Relaxed surfaces of ThYBeSi3Al2 (P3m1)

Miller indices refer to the conventional cell with roughly a = 4.0 Å, c = 10.8 Å. A slab's termination, or an adsorbate's site, needn't be the most stable one. Unless it was free, the lattice is the bulk crystal's, which may come from another functional.

A (0001) slab (2 Al, 1 Be, 3 Si, 1 Th and 1 Y atoms), relaxed in LDA with the first 2 atoms held:
8
Lattice="4.0082 0 0 -2.0041 3.4712 0 0 0 24.533" pbc="T T F"
Si 2.004 1.157 12.109
Be 0 2.314 12.053
Al 0 2.314 7.848
Si 2.004 1.157 8.331
Y 0 0 10.172
Th 0 0 14.1
Si 0 2.314 16.083
Al 2.004 1.157 16.586

A (01-13) slab (10 Al, 5 Be, 15 Si, 5 Th and 5 Y atoms), relaxed in LDA with the first 11 atoms held:
40
Lattice="4.0082 0 0 -2.0041 14.9644 0 0 0 26.6491" pbc="T T F"
Si 0 1.628 11.335
Si 0 11.579 11.361
Si 2.004 8.435 12.796
Be 0 3.198 13.036
Al 0 9.773 13.11
Th 0 6.278 13.274
Y 2.004 1.064 13.493
Al 0 12.7 13.496
Si 2.004 4.044 13.828
Si 2.004 13.994 13.853
Si 0 10.85 15.288
Si 2.004 3.625 7.716
Al 0 5.011 8.031
Al 0 7.695 8.345
Th 0 1.617 8.387
Be 2.004 13.458 8.356
Si 2.004 9.154 8.625
Y 0 11.3 8.594
Si 0 14.304 8.86
Si 0 6.006 10.315
Al 2.004 7.385 10.548
Be 2.004 0.824 10.597
Th 2.004 3.916 10.772
Al 2.004 10.231 10.897
Y 2.004 13.634 11.034
Be 2.004 5.604 15.486
Th 2.004 8.649 15.709
Al 2.004 12.214 15.754
Y 0 3.434 16.014
Al 0 0.101 16.072
Si 2.004 1.465 16.313
Si 0 6.404 16.294
Be 0 8.024 17.911
Si 2.004 13.296 18.039
Th 0 10.984 18.157
Al 0 14.756 18.263
Y 2.004 5.774 18.427
Al 2.004 2.512 18.562
Si 2.004 8.846 18.641
Si 0 3.874 18.926

A (01-12) slab (8 Al, 4 Be, 12 Si, 4 Th and 4 Y atoms), relaxed in LDA with the first 14 atoms held:
32
Lattice="4.0082 0 0 0 12.794 0 0 0 26.334" pbc="T T F"
Be 2.004 0.602 11.339
Si 2.004 9.148 11.328
Y 0 11.213 11.372
Si 0 5.785 12.123
Th 2.004 3.576 12.173
Si 0 1.277 12.281
Al 2.004 7.036 12.693
Al 2.004 9.832 13.641
Si 0 11.031 14.244
Y 2.004 0.303 14.287
Be 0 2.485 14.255
Si 2.004 7.668 15.039
Th 0 5.46 15.088
Si 2.004 3.16 15.196
Al 2.004 6.121 8.115
Si 0 7.419 8.212
Y 2.004 9.438 8.571
Be 0 11.538 8.705
Si 2.004 3.836 8.89
Si 2.004 12.273 9.349
Th 0 1.742 9.408
Al 0 5.026 9.772
Al 0 7.9 10.653
Al 0 8.955 15.755
Al 0 11.924 16.528
Y 0 2.189 17.096
Be 2.004 4.388 17.1
Si 2.004 0.207 17.498
Th 2.004 7.21 17.888
Si 0 5.038 17.992
Al 2.004 10.683 18.133
Si 0 9.382 18.224
